Relaxed surfaces of RhGa (Pm-3m)

Miller indices refer to the conventional cell with roughly a = 3.0 Å. A slab's termination, or an adsorbate's site, needn't be the most stable one. Unless it was free, the lattice is the bulk crystal's, which may come from another functional.

A (110) slab with C added as an adsorbate (1 C, 8 Ga and 8 Rh atoms), relaxed in RPBE with the first 8 atoms held:
17
Lattice="3.0581 4.3248 0 -3.0581 4.3248 0 0 0 20.8273" pbc="T T F"
Ga -1.529 4.325 5.788
Ga 1.529 4.325 5.788
Rh 0 2.162 6.032
Rh 0 6.487 6.032
Rh 0 0 8.143
Ga -1.529 2.162 8.071
Ga 1.529 2.162 8.071
Rh 0 4.325 8.143
Rh 0.008 2.167 10.224
Ga -1.529 4.346 10.213
Rh -0.008 6.492 10.224
Ga 1.529 4.303 10.25
Ga 1.529 6.423 12.342
Rh -2.936 4.365 12.415
Rh -0.123 4.365 12.415
C -1.529 5.131 13.423
Ga 1.529 2.815 13.473

A (110) slab with C added as an adsorbate (1 C, 8 Ga and 8 Rh atoms), relaxed in RPBE with the first 8 atoms held:
17
Lattice="3.0581 4.3248 0 -3.0581 4.3248 0 0 0 20.8273" pbc="T T F"
Ga -1.529 4.325 5.788
Ga 1.529 4.325 5.788
Rh 0 2.162 6.032
Rh 0 6.487 6.032
Rh 0 0 8.143
Ga -1.529 2.162 8.071
Ga 1.529 2.162 8.071
Rh 0 4.325 8.143
Ga -1.529 4.325 10.166
Ga 1.529 4.325 10.223
Rh 0 2.162 10.326
Rh 0 6.487 10.326
Ga -1.529 2.31 12.51
Rh 0.072 4.325 12.477
Rh 2.986 4.325 12.477
Ga -1.529 6.339 12.51
C 1.529 4.325 13.612

A (110) slab (8 Ga and 8 Rh atoms), relaxed in RPBE with the first 8 atoms held:
16
Lattice="3.0581 4.3248 0 -3.0581 4.3248 0 0 0 20.8273" pbc="T T F"
Ga -1.529 4.325 5.788
Ga 1.529 4.325 5.788
Rh 0 2.162 6.032
Rh 0 6.487 6.032
Rh 0 0 8.143
Ga -1.529 2.162 8.071
Ga 1.529 2.162 8.071
Rh 0 4.325 8.143
Rh 0 2.162 10.184
Ga -1.529 4.324 10.249
Ga 1.529 4.324 10.249
Rh 0 6.486 10.184
Rh -3.058 4.324 12.287
Rh 0 4.324 12.287
Ga -1.529 2.162 12.524
Ga 1.529 2.163 12.526

A (110) slab with CH3 added as an adsorbate (1 C, 8 Ga, 3 H and 8 Rh atoms), relaxed in RPBE with the first 8 atoms held:
20
Lattice="3.0581 4.3248 0 -3.0581 4.3248 0 0 0 20.8273" pbc="T T F"
Ga -1.529 4.325 5.788
Ga 1.529 4.325 5.788
Rh 0 2.162 6.032
Rh 0 6.487 6.032
Rh 0 0 8.143
Ga -1.529 2.162 8.071
Ga 1.529 2.162 8.071
Rh 0 4.325 8.143
Rh 0 2.127 10.182
Rh 0 6.518 10.184
Ga -1.53 4.324 10.272
Ga 1.53 4.324 10.272
Rh 0 4.329 12.275
Rh 0 0.012 12.477
Ga -1.53 2.168 12.472
Ga 1.53 2.168 12.472
C 0 8.539 14.654
H -2.162 4.717 15.034
H 2.162 4.717 15.034
H 0 7.501 15.005

A (110) slab with CH3 added as an adsorbate (1 C, 8 Ga, 3 H and 8 Rh atoms), relaxed in RPBE with the first 8 atoms held:
20
Lattice="3.0581 4.3248 0 -3.0581 4.3248 0 0 0 20.8273" pbc="T T F"
Ga -1.529 4.325 5.788
Ga 1.529 4.325 5.788
Rh 0 2.162 6.032
Rh 0 6.487 6.032
Rh 0 0 8.143
Ga -1.529 2.162 8.071
Ga 1.529 2.162 8.071
Rh 0 4.325 8.143
Rh 0.011 2.162 10.205
Ga -1.529 4.334 10.229
Ga 1.529 4.314 10.23
Rh -0.011 6.487 10.205
Rh -3.057 4.323 12.239
Rh -0.001 4.323 12.239
Ga 1.529 6.482 12.381
Ga 1.529 2.165 12.843
C -1.529 6.467 14.91
H 0.631 2.656 15.274
H -1.529 5.428 15.265
H -0.631 6.981 15.274
